Relaxed surfaces of CrMo2P12B6Si2 (C2)

Miller indices refer to the conventional cell with roughly a = 9.6 Å, b = 5.5 Å, c = 14.1 Å, beta = 103.1°. A slab's termination, or an adsorbate's site, needn't be the most stable one. Unless it was free, the lattice is the bulk crystal's, which may come from another functional.

A (001) slab (6 B, 1 Cr, 2 Mo, 12 P and 2 Si atoms), relaxed in r2SCAN:
23
Lattice="5.5505 0 0 -2.7752 4.8173 0 0 0 25.7467" pbc="T T F"
Si 1.839 3.199 7.112
P 2.732 4.755 8.728
P 2.735 1.684 8.778
P 0.08 3.215 8.778
B 1.836 0.005 9.306
B -0.92 1.6 9.325
B 1.858 3.231 9.596
P 1.782 0.004 11.322
P -0.891 1.552 11.353
P 1.895 3.289 11.489
Cr 0.037 0 12.873
Mo 2.753 1.572 12.873
Mo -0.022 3.246 12.874
P -0.88 1.528 14.258
P 1.884 3.266 14.394
P -0.993 4.814 14.425
B 4.633 1.587 16.151
B 1.856 3.218 16.422
B -0.939 4.812 16.441
P 5.507 0.062 17.019
P 2.856 1.602 16.969
P -0.04 3.134 16.969
Si 4.614 1.618 18.634
